Relaxed surfaces of Mg2HgSe3 (I-4m2)

Miller indices refer to the conventional cell with roughly a = 4.2 Å, c = 17.9 Å. A slab's termination, or an adsorbate's site, needn't be the most stable one. Unless it was free, the lattice is the bulk crystal's, which may come from another functional.

A (001) slab (4 Hg, 8 Mg and 12 Se atoms), relaxed in r2SCAN+rVV10:
24
Lattice="6.0287 0 0 0 6.0287 0 0 0 32.1409" pbc="T T F"
Hg 0 0 8.48
Se 1.724 1.724 8.669
Se 4.305 4.305 8.669
Mg 3.014 0 10.151
Mg 0 3.014 10.151
Se 4.545 1.484 11.614
Se 1.484 4.545 11.614
Mg 3.014 3.014 13.022
Mg 0 0 13.094
Se 1.521 1.521 14.48
Se 4.508 4.508 14.48
Hg 3.014 0 16.07
Hg 0 3.014 16.07
Se 4.535 1.494 17.66
Se 1.494 4.535 17.66
Mg 3.014 3.014 19.047
Mg 0 0 19.118
Se 1.531 1.531 20.527
Se 4.498 4.498 20.527
Mg 3.014 0 21.989
Mg 0 3.014 21.989
Se 4.738 1.29 23.472
Se 1.29 4.738 23.472
Hg 3.014 3.014 23.661

A (001) slab (2 Hg, 4 Mg and 6 Se atoms), relaxed in r2SCAN+rVV10 with the first 6 atoms held:
12
Lattice="4.2629 0 0 0 4.2629 0 0 0 30.5515" pbc="T T F"
Se 2.131 0 11.615
Mg 0 0 13.06
Se 0 2.131 14.481
Hg 2.131 2.131 16.07
Se 2.131 0 17.66
Mg 0 0 19.081
Hg 0 0 7.063
Se 0 2.131 8.72
Mg 2.131 2.131 10.194
Se 0 2.131 20.478
Mg 2.131 2.131 21.985
Se 2.131 0 23.374
